Relaxed surfaces of RhAs (Pnma)

Miller indices refer to the conventional cell with roughly a = 5.7 Å, b = 3.6 Å, c = 6.1 Å. A slab's termination, or an adsorbate's site, needn't be the most stable one. Unless it was free, the lattice is the bulk crystal's, which may come from another functional.

A (211) slab (20 As and 20 Rh atoms), relaxed in r2SCAN:
40
Lattice="7.0823 0 0 3.3947 8.4157 0 0 0 23.8531" pbc="T T F"
As 6.196 0.489 7.268
As 2.635 0.114 7.507
As 6.134 5.404 7.753
Rh 3.963 6.96 7.809
As 2.452 5.039 7.927
Rh 2.323 2.609 7.961
Rh 8.098 7.086 7.983
Rh 6.353 2.859 8.104
As 4.313 2.649 9.223
Rh 7.662 4.852 9.738
Rh 6.004 0.622 9.818
As 7.953 2.282 9.773
Rh 4.693 5.015 9.886
Rh 2.948 0.77 10.028
As 4.372 7.656 9.982
As 7.851 7.223 10.386
As 2.614 4.984 11.242
As 6.147 4.583 11.743
Rh 4.121 2.921 11.798
Rh 5.821 7.152 11.86
Rh 9.895 7.384 11.993
As 6.174 1.537 12.11
Rh 8.2 3.199 12.056
As 2.624 1.136 12.611
As 7.865 7.313 13.468
Rh 2.29 5.35 13.826
As 4.261 6.88 13.871
Rh 0.546 1.105 13.967
Rh 6.316 5.498 14.035
Rh 4.658 1.268 14.115
As 4.367 3.839 14.08
As 8.007 3.471 14.63
Rh 5.968 3.261 15.749
As 2.786 1.081 15.926
Rh 2.915 3.511 15.892
Rh 7.617 7.45 15.87
Rh 4.67 7.576 16.044
As 6.187 0.716 16.101
As 2.604 6.006 16.346
As 6.125 5.632 16.585

A (203) slab (28 As and 28 Rh atoms), relaxed in r2SCAN:
56
Lattice="3.6136 0 0 0 20.931 0 0 0 27.101" pbc="T T F"
As 0.903 2.174 7.173
As 0.903 19.836 7.299
Rh 2.71 0.658 7.815
Rh 0.903 17.64 8.617
As 0.903 15.176 8.682
Rh 2.71 3.229 8.905
As 0.903 11.799 8.94
Rh 2.71 13.56 9.388
Rh 0.903 20.26 9.71
As 2.71 18.527 9.915
As 2.71 1.174 10.126
As 0.903 3.88 10.326
As 0.903 7.198 10.284
Rh 0.903 9.626 10.255
Rh 2.71 16.152 10.477
Rh 2.71 5.58 10.872
Rh 0.903 12.166 11.372
As 2.71 10.413 11.609
As 2.71 13.926 11.71
Rh 0.903 1.228 11.805
As 0.903 16.305 12.125
As 0.903 19.757 12.149
Rh 2.71 8.032 12.156
Rh 2.71 18.092 12.575
Rh 0.903 3.944 12.752
As 2.71 2.255 13.243
As 2.71 5.732 13.269
Rh 0.903 14.07 13.415
Rh 2.71 20.702 13.686
As 0.903 8.109 13.832
As 0.903 11.586 13.858
Rh 2.71 9.897 14.349
Rh 0.903 16.679 14.526
Rh 0.903 5.808 14.945
As 2.71 15.015 14.952
As 2.71 18.467 14.976
Rh 2.71 12.613 15.296
As 0.903 20.846 15.391
As 0.903 3.428 15.492
Rh 2.71 1.675 15.729
Rh 0.903 8.261 16.229
Rh 0.903 18.62 16.624
Rh 2.71 4.215 16.846
As 2.71 6.643 16.817
As 2.71 9.961 16.775
As 0.903 12.667 16.975
As 0.903 16.245 17.186
Rh 2.71 14.512 17.391
Rh 0.903 0.281 17.713
As 2.71 2.042 18.161
Rh 0.903 10.612 18.196
As 2.71 19.596 18.419
Rh 2.71 17.132 18.484
Rh 0.903 13.183 19.286
As 2.71 14.936 19.802
As 2.71 11.667 19.928

A (212) slab (24 As and 24 Rh atoms), relaxed in r2SCAN:
48
Lattice="8.3241 0 0 3.867 8.3348 0 0 0 25.6396" pbc="T T F"
Rh 7.34 0.142 7.579
As 0.869 1.662 7.576
As 5.414 1.311 7.988
Rh 3.103 1.096 8.312
As 6.411 7.069 8.577
Rh 8.845 7.237 8.775
Rh 7.422 2.656 9.001
As 9.074 4.688 9.083
As 11.307 6.738 9.183
Rh 0.828 0.296 9.65
As 5.664 4.398 9.581
Rh 3.215 4.352 9.906
As 2.567 1.956 10.464
Rh 5.032 1.964 10.483
Rh 7.377 5.89 10.781
As 9.1 7.863 11.01
As 7.478 1.548 11.103
Rh 9.157 3.558 11.285
As 5.696 7.487 11.566
Rh 11.53 7.436 11.686
As 2.615 5.034 12.184
Rh 5.047 5.045 12.178
Rh 3.563 0.7 12.545
As 5.269 2.672 12.809
As 7.512 4.661 12.831
Rh 9.219 6.633 13.094
As 1.842 2.298 13.456
Rh 7.734 2.287 13.462
Rh 5.118 8.231 13.954
As 10.952 8.18 14.073
Rh 3.624 3.774 14.355
As 5.303 5.785 14.537
As 7.548 7.804 14.629
Rh 5.404 1.442 14.858
Rh 7.749 5.368 15.156
As 10.214 5.377 15.175
Rh 9.566 2.98 15.734
Rh 3.629 7.036 15.99
As 7.118 2.935 16.059
As 1.474 0.595 16.456
As 3.707 2.645 16.557
Rh 5.36 4.677 16.638
Rh 3.936 0.095 16.865
As 6.371 0.263 17.062
Rh 9.678 6.236 17.327
As 7.367 6.021 17.651
As 3.588 5.671 18.063
Rh 5.441 7.19 18.061

A (203) slab (28 As and 28 Rh atoms), relaxed in r2SCAN:
56
Lattice="3.6136 0 0 0 20.931 0 0 0 26.1875" pbc="T T F"
Rh 0.903 0.002 7.374
As 0.903 18.539 7.435
As 0.903 15.224 7.648
Rh 2.71 17.024 8.123
As 2.71 1.11 8.432
Rh 0.903 2.793 8.496
As 2.71 4.644 8.639
Rh 0.903 13.073 9.007
As 0.903 7.373 9.124
As 0.903 10.607 9.074
Rh 2.71 19.678 9.203
Rh 2.71 9.008 9.782
Rh 0.903 15.687 10.058
As 2.71 13.926 10.305
Rh 0.903 4.816 10.363
As 2.71 17.463 10.436
As 0.903 2.424 10.834
As 0.903 19.877 10.816
Rh 2.71 11.562 10.92
Rh 2.71 0.776 11.259
Rh 0.903 7.475 11.599
As 2.71 5.824 11.943
As 2.71 9.28 12.106
Rh 0.903 17.587 12.15
Rh 2.71 3.407 12.366
As 0.903 11.681 12.543
As 0.903 15.15 12.517
Rh 2.71 13.499 12.981
Rh 0.903 20.205 13.207
As 2.71 1.091 13.644
As 2.71 18.553 13.67
Rh 0.903 9.365 13.821
Rh 2.71 16.116 14.038
As 0.903 3.493 14.081
As 0.903 6.948 14.245
Rh 2.71 5.297 14.588
Rh 0.903 11.996 14.928
Rh 0.903 1.21 15.267
As 2.71 10.348 15.354
As 2.71 13.827 15.372
Rh 2.71 7.956 15.824
As 0.903 16.241 15.751
As 0.903 19.777 15.882
Rh 2.71 18.016 16.129
Rh 0.903 3.764 16.405
Rh 0.903 14.025 16.984
As 2.71 2.165 17.114
As 2.71 5.4 17.064
Rh 2.71 20.631 17.181
As 0.903 8.128 17.548
Rh 2.71 9.98 17.692
As 0.903 11.662 17.755
Rh 0.903 16.679 18.064
As 2.71 18.48 18.539
Rh 2.71 12.77 18.813
As 2.71 15.164 18.753
